Relaxed structures: amorphous Bi61Te39 oxide

A learned potential made each cell by melting and quenching, and DFT then relaxed it at 0 K.

A cell of the glass, with its volume free (Bi22O61Te14), relaxed in r2SCAN+rVV10:
97
Lattice="11.8899 0 0 0 11.8899 0 0 0 11.8899" pbc="T T T"
O 4.465 10.09 0.214
O 1.22 8.154 0.384
Bi 6.598 1.702 0.523
O 2.564 4.709 0.589
O 7.955 7.546 0.725
O 4.802 3.3 0.823
Bi 0.855 0.385 1.342
O 4.242 0.652 1.32
O 10.651 8.305 1.261
Bi 8.475 10.588 1.32
Te 5.575 7.782 1.574
O 3.626 7.872 1.573
O 5.637 5.903 1.803
O 6.432 11.101 1.875
Te 9.261 7.261 2.039
O 2.278 10.728 1.987
Te 4.339 10.8 1.961
O 2.124 2.001 2.229
Bi 0.727 8.783 2.434
O 11.356 1.64 2.657
Bi 3.128 5.743 2.718
O 11.615 10.86 2.652
Bi 4.151 2.271 2.866
O 8.79 0.023 2.953
O 8.544 8.664 3.111
O 1.157 6.555 3.271
O 10.9 4.904 3.418
Bi 0.815 2.938 3.801
O 3.158 3.903 4.029
O 7.454 6.358 4.042
Bi 10.631 0.172 4.158
O 10.886 7.782 4.167
O 3.884 0.502 4.306
O 4.521 6.735 4.291
Bi 7.081 11.386 4.428
Bi 9.228 3.951 4.711
Te 5.893 5.525 4.672
Te 11.614 6.122 4.699
O 1.163 1.071 4.835
O 6.366 8.968 5.043
Te 2.413 11.455 5.052
O 7.8 1.435 5.226
O 10.92 2.811 5.345
Bi 8.427 8.103 5.271
O 8.772 10.386 5.327
O 3.711 9.739 5.478
O 9.844 5.759 5.642
O 11.792 10.469 6.232
O 6.229 6.138 6.446
Te 5.238 9.397 6.513
Bi 3.623 2.455 6.6
O 6.243 3.114 6.617
Te 0.68 8.821 6.639
O 5.913 11.154 6.629
O 2.722 0.152 6.811
O 8.902 3.375 6.895
Te 7.783 1.831 7.072
O 9.535 0.764 7.204
O 1.69 3.155 7.298
O 11.032 8.029 7.35
O 3.975 4.485 7.501
Bi 9.65 10.5 7.523
Bi 11.118 2.642 7.58
O 7.646 8.847 7.78
O 11.515 4.737 7.911
Bi 1.817 5.194 7.924
Bi 5.983 4.703 8.066
O 1.551 9.364 8.237
O 4.345 1.718 8.527
Bi 10.098 6.23 8.712
Bi 1.779 11.404 8.97
Te 5.371 0.247 9.118
O 11.222 11.04 9.218
O 9.443 2.89 9.318
O 3.958 10.904 9.299
O 7.128 6.66 9.479
O 8.556 11.059 9.511
Te 7.537 8.523 9.631
O 11.851 6.769 9.793
O 9.379 8.248 9.859
O 2.105 4.902 10.001
Te 9.874 0.143 10.439
O 4.842 4.847 10.476
O 5.404 1.08 10.801
Bi 11.581 9.026 10.765
O 1.632 10.287 10.815
O 11.642 3.5 10.859
O 9.509 5.261 10.862
Te 9.664 3.382 11.103
Te 3.571 3.667 11.247
O 7.474 3.313 11.254
Bi 3.13 8.656 11.271
Bi 0.546 5.393 11.435
Bi 6.734 5.547 11.487
O 5.513 7.558 11.596
O 8.386 0.439 11.839
O 10.536 10.85 11.789

A cell of the glass, with its volume free (Bi22O61Te14), relaxed in r2SCAN+rVV10:
97
Lattice="11.8526 0 0 0 11.8526 0 0 0 11.8526" pbc="T T T"
O 0.684 2.17 0.08
Bi 1.54 4.888 0.145
Te 5.752 11.599 0.1
Te 10.938 1.054 0.348
O 9.755 7.14 0.456
Bi 8.737 9.404 0.723
O 7.889 4.199 0.879
Bi 3.556 8.584 0.91
O 9.166 11.545 0.903
O 4.365 0.633 1.02
Te 6.763 5.789 0.971
O 3.237 6.098 1
O 0.121 11.794 1.479
O 3.445 3.173 1.644
O 10.108 2.025 1.788
Bi 11.398 7.213 2.006
O 5.561 7.756 2.051
O 10.379 9.233 2.068
O 5.69 4.883 2.191
O 1.581 8.583 2.166
O 6.992 10.193 2.223
O 1.178 5.001 2.291
Bi 8.237 1.009 2.403
O 4.162 9.921 2.606
Te 3.263 1.631 2.8
Bi 3.45 5.142 2.867
O 10.32 5.019 3.153
Te 5.809 9.203 3.289
Bi 11.284 10.884 3.316
Bi 0.159 3.201 3.377
O 4.918 1.732 3.635
Te 8.544 4.725 3.656
O 9.369 11.741 3.77
O 2.364 2.853 3.985
O 8.575 2.881 4.029
Te 1.983 8.968 4.059
O 2.849 7.323 4.335
O 0.008 1.064 4.471
O 0.208 8.486 4.536
O 8.155 8.126 4.615
O 6.633 11.24 4.76
O 0.072 3.713 5.405
O 8.782 5.206 5.484
O 3.653 11.499 5.519
Bi 5.533 0.906 5.675
Bi 8.521 10.855 5.744
Bi 11.214 5.694 6.038
Te 0.773 1.198 6.208
Te 7.999 7.44 6.315
O 2.21 9.073 6.42
O 0.764 11.187 6.431
Bi 9.098 2.826 6.635
O 8 0.826 6.703
Bi 2.92 7.063 6.878
O 9.772 7.522 6.918
O 4.64 9.148 7.024
Bi 11.803 9.07 7.128
O 7.488 9.167 7.114
O 7.05 3.344 7.232
O 0.824 6.919 7.2
Te 3.407 10.614 7.174
O 11.108 1.567 7.257
O 10.518 4.604 7.745
O 5.212 11.602 7.67
O 9.927 10.443 7.868
Bi 3.307 3.178 8.486
O 1.587 4.361 8.455
Bi 6.727 4.966 8.616
O 4.287 5.424 8.709
Bi 6.072 9.664 8.682
O 1.981 1.471 8.868
Bi 6.877 1.476 8.924
O 3.102 7.873 8.903
Bi 11.685 3.273 8.996
O 8.994 2.535 9.138
O 0.457 8.902 9.325
O 5.9 7.47 9.428
O 5.724 3.332 9.536
Te 9.652 11.259 9.497
O 7.749 11.159 9.573
Te 4.223 6.824 9.984
O 8.324 4.973 10.175
O 5.154 0.73 10.429
Bi 10.647 6.671 10.425
O 0.335 11.485 10.463
O 3.243 3.102 10.646
O 9.856 9.711 10.592
O 11.246 4.679 10.753
Bi 2.283 0.895 10.886
Te 8.87 3.354 11.025
Te 0.573 9.677 11.033
O 7.455 2.074 11.183
O 2.419 9.967 11.237
O 5.674 5.32 11.333
O 5.126 9.913 11.466
Bi 5.168 3.056 11.685
O 0.543 6.904 11.811

A cell of the glass, with its volume free (Bi22O61Te14), relaxed in r2SCAN+rVV10:
97
Lattice="11.842 0 0 0 11.842 0 0 0 11.842" pbc="T T T"
Bi 6.14 4.128 0.242
Te 1.524 2.739 0.633
Te 9.251 5.067 0.557
O 8.288 0.541 0.744
O 2.989 10.565 0.878
O 8.231 3.522 0.973
Te 8.038 9.322 0.998
Te 10.352 1.133 1.064
O 9.461 8.127 1.108
O 5.926 1.89 1.158
O 6.633 8.112 1.173
O 0.502 1.164 1.348
Bi 2.02 6.037 1.278
Bi 4.507 8.847 1.431
O 0.392 3.93 1.537
Bi 11.568 9.106 1.749
O 4.212 5.782 1.827
O 10.453 11.195 1.864
Bi 4.03 0.567 1.96
O 5.484 10.799 2.036
O 1.946 8.31 2.26
O 6.279 4.353 2.578
O 9.975 1.66 2.906
Bi 7.215 2.538 3.291
O 3.821 3.448 3.396
Te 4.667 5.111 3.512
O 5.362 1.068 3.794
O 8.942 4.168 3.778
O 0.39 10.161 3.754
O 3.402 10.821 3.856
Bi 11.198 3.508 3.981
O 2.572 5.945 4.17
Bi 2.207 9.057 4.217
O 9.153 9.935 4.212
Bi 10.6 11.6 4.16
O 4.678 8.378 4.403
Bi 5.529 10.816 4.379
Te 8.994 5.925 4.51
O 10.745 5.583 5.077
O 6.157 3.174 5.212
Bi 4.173 2.34 5.412
O 1.312 3.72 5.39
O 10.88 2.034 5.452
Te 2.172 5.371 5.939
O 7.803 5.617 5.878
O 7.819 11.579 5.869
Te 5.087 7.532 6.049
Te 8.409 9.758 6.007
O 4.77 0.053 6.233
O 3.861 4.564 6.164
O 3.356 7.286 6.677
O 10.128 10.244 6.757
Bi 0.531 2.223 7.034
O 5.277 9.17 6.997
Bi 6.647 4.211 7.201
O 9.587 7.601 7.269
Bi 11.426 8.548 7.311
O 7.933 2.44 7.434
Bi 3.33 10.939 7.422
Bi 6.734 0.632 7.692
O 5.036 2.419 7.672
O 11.133 3.598 8.111
O 7.733 10.09 8.066
O 2.526 0.836 8.365
O 2.033 3.655 8.353
O 11.213 0.825 8.537
O 8.428 4.687 8.545
O 6.819 7.058 8.461
O 0.504 10.241 8.929
O 4.688 10.986 9.043
Bi 8.768 6.66 9.136
Bi 6.174 9.033 9.132
Bi 9.351 2.847 9.154
O 2.118 6.386 9.233
Bi 3.637 2.574 9.277
O 11.338 7.832 9.379
Bi 9.364 10.609 9.537
O 8.07 0.425 9.68
Bi 0.664 4.613 9.763
Te 3.884 6.59 9.81
Te 0.448 0.115 9.901
O 4.611 4.881 9.873
Te 0.953 8.39 10.481
O 6.828 2.539 10.586
O 0.667 2.495 10.759
O 10.666 0.04 10.941
O 10.122 4.481 10.862
O 8.023 9.43 10.886
Te 3.458 10.824 10.852
O 4.032 0.707 11.312
O 4.903 9.638 11.266
Te 6.794 0.847 11.487
O 2.19 4.456 11.499
O 7.728 5.717 11.486
O 3.409 7.089 11.594
O 0.188 9.758 11.562
O 0.461 7.116 11.81

A cell of the glass, with its volume free (Bi22O61Te14), relaxed in r2SCAN+rVV10:
97
Lattice="11.8194 0 0 0 11.8194 0 0 0 11.8194" pbc="T T T"
O 6.721 4.549 0.002
O 8.092 9.62 0.055
Te 6.621 10.88 0.081
Bi 8.484 2.857 0.233
Bi 10.859 11.605 0.294
O 7.365 0.745 0.423
O 10.736 7.382 0.394
O 1.023 0.646 0.452
Te 4.457 2.086 0.835
O 10.408 2.085 0.865
O 9.418 4.858 0.904
O 2.777 2.907 1.005
Te 2.227 5.804 0.955
O 0.229 9.897 1.139
O 1.979 7.625 1.322
O 4.383 0.412 1.704
Bi 2.699 10.852 1.652
O 7.818 6.944 1.763
O 6.663 10.417 1.973
O 7.825 2.954 2.248
Bi 8.322 8.924 2.301
O 10.902 11.797 2.549
Bi 11.556 2.076 2.686
O 4.753 2.93 2.805
O 3.526 5.507 2.835
Bi 8.547 4.992 2.89
O 4.018 9.549 2.892
O 10.752 8.239 3.192
Bi 6.741 1.491 3.441
O 10.39 3.901 3.355
O 1.937 0.424 3.487
Te 3.187 3.783 3.47
Bi 0.051 10.12 3.557
O 6.664 8.536 3.755
O 8.439 0.186 3.871
Te 11.746 6.723 3.904
Te 5.466 10.006 3.998
O 10.784 1.625 4.839
O 10.131 6.199 4.77
O 7.287 2.642 5.14
O 3.947 4.039 5.16
O 0.657 7.918 5.159
O 10.431 10.605 5.184
O 4.243 0.395 5.281
Te 2.418 0.648 5.309
O 0.609 4.875 5.294
Te 9.449 0.377 5.435
Bi 5.025 6.414 5.467
O 4.684 9.087 5.498
Bi 10.489 4.003 5.609
Te 8.739 8.382 5.734
O 1.708 10.82 5.876
O 7.665 6.873 5.962
O 7.555 9.76 6.264
O 3.055 6.41 6.44
Bi 2.367 8.676 6.528
O 5.936 4.905 6.727
Bi 5.876 2.718 6.759
Bi 2.142 4.459 6.905
O 5.419 7.401 7.364
O 7.002 0.736 7.513
O 0.185 3.004 7.517
O 9.549 8.319 7.464
Bi 5.828 9.508 7.579
O 9.43 2.173 7.83
Te 11.429 6.959 7.795
O 10.071 4.883 7.995
O 0.709 8.532 7.984
Bi 7.133 6.176 8.113
O 1.128 5.832 8.322
O 9.404 11.282 8.399
O 3.327 9.568 8.533
Bi 11.701 11.309 8.497
O 6.759 3.287 8.716
Te 10.664 3.235 8.808
Te 8.16 0.827 8.955
O 3.346 4.378 9.023
O 7.004 8.372 9.05
O 2.037 0.173 9.298
Bi 3.08 6.386 9.603
O 10.86 7.266 9.589
Bi 8.86 9.216 9.637
O 11.4 1.218 9.744
O 5.559 5.92 9.732
Te 3.605 11.003 9.759
O 7.298 11.014 9.831
Bi 5.288 3.852 10.136
O 11.411 10.227 10.255
Bi 1.595 1.942 10.725
O 8.45 6.743 10.682
O 3.688 1.201 11.024
O 1.383 5.954 11.012
Te 10.132 5.983 11.139
O 2.981 10.085 11.272
Bi 0.69 8.511 11.375
O 3.858 5.854 11.786
Bi 6.482 6.631 11.775
